Relaxed structures: HfSSe on PtSeS

In the stack, the two sheets are strained by up to about 3% to share a cell.

The stack (Hf7Pt7S14Se14), relaxed in r2SCAN+rVV10:
42
Lattice="9.6516 0 0 -4.8258 8.3586 0 0 0 22.9096" pbc="T T F"
Se 2.068 0.399 7.024
Se 8.273 1.591 7.023
Se 4.826 2.787 7.021
Se 1.379 3.981 7.022
Se -2.067 5.174 7.022
Se 4.137 6.368 7.024
Se 0.688 7.562 7.022
Pt 0 -0.001 8.353
Pt 6.204 1.194 8.351
Pt 2.758 2.388 8.352
Pt -0.69 3.581 8.351
Pt 5.516 4.777 8.352
Pt 2.069 5.971 8.351
Pt -1.38 7.165 8.352
S -0.003 5.571 9.544
S 4.136 0.796 9.56
S 0.696 1.988 9.554
S 6.894 3.18 9.558
S 3.449 4.383 9.554
S -3.45 6.764 9.56
S 2.755 7.965 9.558
Se 5.827 0.967 12.895
Se -0.384 2.161 12.902
Se 3.066 3.35 12.902
Se 6.513 4.551 12.898
Se 0.313 5.744 12.913
Se 3.759 6.933 12.898
Se -2.447 8.133 12.895
Hf 0.31 0.17 14.52
Hf 3.757 1.364 14.523
Hf 7.204 2.558 14.523
Hf 1 3.752 14.521
Hf 4.446 4.947 14.522
Hf -1.758 6.14 14.521
Hf 1.689 7.335 14.522
S 7.892 0.568 15.928
S 1.687 1.762 15.929
S 5.137 2.956 15.927
S -1.069 4.149 15.928
S 2.379 5.344 15.929
S 5.826 6.539 15.928
S -0.38 7.734 15.928
